Relaxed structures: RaThN2

One point defect at a time was put into RaThN2: Ra vacancy; Th-on-Ra antisite; Th vacancy. The perfect cell has 32 atoms. Its lattice was held, and the atoms relaxed.

RaThN2 (P63/mmc), relaxed in r2SCAN:
{"group": "P6_3/mmc", "cell": {"a": 3.79, "c": 13.153}, "sites": [["N", "4f", "1/3", "2/3", 0.0948], ["Ra", "2d", "1/3", "2/3", 0.75], ["Th", "2a", 0, 0, 0]]}

RaThN2 (P63/mmc), relaxed in PBEsol:
{"group": "P6_3/mmc", "cell": {"a": 3.76, "c": 12.97}, "sites": [["N", "4f", "1/3", "2/3", 0.5946], ["Ra", "2c", "1/3", "2/3", 0.25], ["Th", "2a", 0, 0, 0]]}

A neutral Ra vacancy in RaThN2 (P63/mmc), 32-atom cell, spin-polarized, relaxed in r2SCAN:
{"group": "P-6m2", "cell": {"a": 7.581, "c": 13.153}, "sites": [["N", "2g", 0, 0, 0.3436], ["N", "2i", "2/3", "1/3", 0.1518], ["N", "6n", 0.1749, 0.3497, 0.1663], ["N", "6n", 0.5041, 0.0081, 0.3481], ["Ra", "1f", "2/3", "1/3", 0.5], ["Ra", "3j", 0.0065, 0.5032, 0], ["Ra", "3k", 0.1647, 0.3295, 0.5], ["Th", "2h", "1/3", "2/3", 0.2563], ["Th", "6n", 0.331, 0.1655, 0.2459]]}

A neutral Ra vacancy in RaThN2 (P63/mmc), 32-atom cell, spin-polarized, relaxed in PBEsol (doubtful):
{"group": "P-6m2", "cell": {"a": 7.52, "c": 12.97}, "sites": [["N", "2g", 0, 0, 0.3445], ["N", "2i", "2/3", "1/3", 0.1512], ["N", "6n", 0.1746, 0.3492, 0.1664], ["N", "6n", 0.5048, 0.0095, 0.3474], ["Ra", "1f", "2/3", "1/3", 0.5], ["Ra", "3j", 0.0077, 0.5038, 0], ["Ra", "3k", 0.1648, 0.3296, 0.5], ["Th", "2h", "1/3", "2/3", 0.2571], ["Th", "6n", 0.331, 0.1655, 0.2456]]}

A neutral Th-on-Ra antisite in RaThN2 (P63/mmc), 32-atom cell, relaxed in r2SCAN:
{"group": "P-6m2", "cell": {"a": 7.581, "c": 13.153}, "sites": [["N", "2g", 0, 0, 0.3407], ["N", "2i", "2/3", "1/3", 0.1544], ["N", "6n", 0.0178, 0.5089, 0.3302], ["N", "6n", 0.1429, 0.2858, 0.1328], ["Ra", "1f", "2/3", "1/3", 0.5], ["Ra", "3j", 0.5023, 0.0046, 0], ["Ra", "3k", 0.1657, 0.3313, 0.5], ["Th", "1a", 0, 0, 0], ["Th", "2h", "1/3", "2/3", 0.248], ["Th", "6n", 0.329, 0.1645, 0.2441]]}

A neutral Th-on-Ra antisite in RaThN2 (P63/mmc), 32-atom cell, relaxed in PBEsol:
{"group": "P-6m2", "cell": {"a": 7.52, "c": 12.97}, "sites": [["N", "2g", 0, 0, 0.3415], ["N", "2i", "2/3", "1/3", 0.1551], ["N", "6n", 0.0179, 0.5089, 0.3306], ["N", "6n", 0.1428, 0.2856, 0.1334], ["Ra", "1f", "2/3", "1/3", 0.5], ["Ra", "3j", 0.5027, 0.0053, 0], ["Ra", "3k", 0.1665, 0.333, 0.5], ["Th", "1a", 0, 0, 0], ["Th", "2h", "1/3", "2/3", 0.2458], ["Th", "6n", 0.3292, 0.1646, 0.2452]]}

A neutral Th vacancy in RaThN2 (P63/mmc), 32-atom cell, spin-polarized, relaxed in r2SCAN:
{"group": "P-3m1", "cell": {"a": 7.581, "c": 13.153}, "sites": [["N", "2d", "1/3", "2/3", 0.097], ["N", "2d", "1/3", "2/3", 0.4015], ["N", "6i", 0.1664, 0.3328, 0.5918], ["N", "6i", 0.1904, 0.3807, 0.8918], ["Ra", "2d", "1/3", "2/3", 0.7426], ["Ra", "6i", 0.1645, 0.329, 0.2436], ["Th", "1b", 0, 0, 0.5], ["Th", "3e", 0, 0.5, 0], ["Th", "3f", 0, 0.5, 0.5]]}

A neutral Th vacancy in RaThN2 (P63/mmc), 32-atom cell, spin-polarized, relaxed in PBEsol:
{"group": "P-3m1", "cell": {"a": 7.52, "c": 12.97}, "sites": [["N", "2d", "1/3", "2/3", 0.1], ["N", "2d", "1/3", "2/3", 0.4033], ["N", "6i", 0.1654, 0.3309, 0.5911], ["N", "6i", 0.1905, 0.381, 0.8941], ["Ra", "2d", "1/3", "2/3", 0.7469], ["Ra", "6i", 0.1632, 0.3264, 0.2396], ["Th", "1b", 0, 0, 0.5], ["Th", "3e", 0, 0.5, 0], ["Th", "3f", 0, 0.5, 0.5]]}
